Relaxed point defects in AcLiMo6Se6S2 (P-1)

Each is one defect in a periodic cell, named by the atoms that it adds and removes. Nearby atoms may have rearranged, and its site needn't be the most stable one. Unless it was free, the lattice is the bulk crystal's, which may come from another functional.

One Se vacancy (Ac8Li8Mo48S16Se47), relaxed in r2SCAN+rVV10:
127
Lattice="-0.0684 0.1847 -13.7585 0.0135 -13.4031 -20.6444 -13.6263 -0.2804 20.6414" pbc="T T T"
Se -0.881 -11.5 -30.144
Li -3.487 -12.46 -27.19
Se -1.779 -10.685 -26.713
Mo -3.068 -11.643 -24.619
Mo -1.739 -9.363 -24.452
Se -0.874 -11.57 -23.24
Se -4.359 -12.553 -22.518
Mo -2.956 -10.307 -22.331
S -1.826 -8.192 -22.346
Ac -6.885 -13.363 -20.662
Ac -0.075 -6.594 -20.677
Li -3.454 -12.56 -20.321
Se -1.748 -10.78 -19.845
Mo -3.993 -9.604 -18.952
S -5.163 -11.73 -18.938
Se -2.592 -7.401 -18.814
Mo -3.017 -11.747 -17.745
Mo -1.677 -9.471 -17.579
Mo -5.195 -10.567 -16.814
Mo -3.843 -8.286 -16.641
Se -7.684 -11.712 -16.365
Se -0.867 -4.846 -16.361
Se -11.157 -12.69 -15.589
Se -4.305 -12.659 -15.633
Se -4.327 -5.809 -15.625
Mo -2.882 -10.419 -15.453
S -1.732 -8.305 -15.466
Se -5.089 -9.258 -14.575
Ac -6.764 -6.694 -13.87
Ac -6.836 -13.496 -13.762
Ac -13.675 -13.49 -13.747
Li -3.449 -5.752 -13.421
Se -8.61 -10.916 -12.95
Se -1.737 -4.032 -12.943
S -11.961 -11.882 -12.063
S -5.138 -11.821 -12.065
Mo -10.801 -9.735 -12.069
Mo -3.972 -9.693 -12.086
S -5.188 -4.981 -12.056
Mo -4.003 -2.859 -12.071
Se -2.575 -7.49 -11.946
Se -6.078 -8.435 -11.178
Mo -9.844 -11.86 -10.879
Mo -3.042 -4.996 -10.852
Mo -8.564 -9.545 -10.751
Mo -1.698 -2.721 -10.681
Mo -12.019 -10.674 -9.963
Mo -5.191 -10.644 -9.95
Mo -10.673 -8.386 -9.852
Mo -5.219 -3.81 -9.932
Mo -3.855 -8.36 -9.777
Mo -3.874 -1.535 -9.761
Se -7.642 -11.786 -9.492
Se -7.69 -4.991 -9.466
Se -0.844 -4.94 -9.485
Se -11.093 -12.737 -8.705
Se -4.344 -5.902 -8.742
Mo -9.709 -10.51 -8.585
S -8.542 -8.381 -8.638
Mo -2.915 -3.664 -8.56
S -1.766 -1.55 -8.569
Se -11.968 -9.375 -7.682
Se -5.095 -9.324 -7.699
Se -5.124 -2.482 -7.687
Li -10.231 -7.679 -7.214
Ac -13.64 -13.571 -6.897
Ac -6.85 -6.79 -6.832
Li -3.442 -5.883 -6.548
Se -8.624 -4.187 -6.055
Se -1.711 -4.132 -6.072
Se -8.572 -10.981 -6.048
S -11.933 -11.95 -5.159
Mo -10.788 -9.831 -5.161
S -5.144 -5.065 -5.17
Mo -3.963 -2.945 -5.191
Se -2.56 -0.74 -5.051
Se -9.369 -7.602 -4.983
Se -6.037 -1.702 -4.255
Se -12.861 -8.565 -4.229
Se -5.994 -8.539 -4.229
Mo -9.821 -11.967 -3.981
Mo -9.873 -5.144 -3.983
Mo -2.993 -5.084 -3.977
Mo -8.484 -9.681 -3.772
Mo -8.526 -2.864 -3.812
Mo -1.654 -2.811 -3.81
Mo -11.996 -10.781 -3.041
Mo -5.17 -3.898 -3.047
Mo -3.828 -1.619 -2.882
Mo -10.657 -8.503 -2.847
Se -7.658 -5.064 -2.619
Se -11.13 -6.039 -1.792
Mo -9.699 -10.656 -1.662
Mo -9.738 -3.834 -1.673
Mo -2.863 -3.744 -1.681
S -8.559 -1.715 -1.677
S -1.716 -1.632 -1.703
S -8.589 -8.514 -1.586
Se -11.892 -9.427 -0.767
Se -5.076 -2.564 -0.808
Li -10.23 -6.965 0.536
Se -8.604 -4.431 0.832
S -11.911 -5.306 1.714
Mo -10.781 -3.168 1.687
Se -2.534 -0.841 1.83
Se -9.379 -0.893 1.868
Se -12.821 -8.658 2.582
Se -6.011 -1.804 2.608
Mo -9.824 -5.282 2.958
Mo -8.482 -3.002 3.055
Mo -12 -4.081 3.819
Mo -10.666 -1.796 3.964
Se -11.092 -6.121 5.083
Mo -9.698 -3.917 5.209
S -8.521 -1.795 5.156
Se -11.955 -2.738 6.067
Li -10.236 -0.984 6.549
Ac -13.627 -6.984 6.909
S -11.912 -5.312 8.594
Mo -10.764 -3.2 8.58
Se -9.348 -0.95 8.761
Se -12.831 -1.929 9.505
Mo -11.973 -4.148 10.709
Mo -10.634 -1.869 10.873
Se -11.92 -2.837 12.969
Li -10.218 -1.066 13.438
Se -12.781 -2.057 16.346
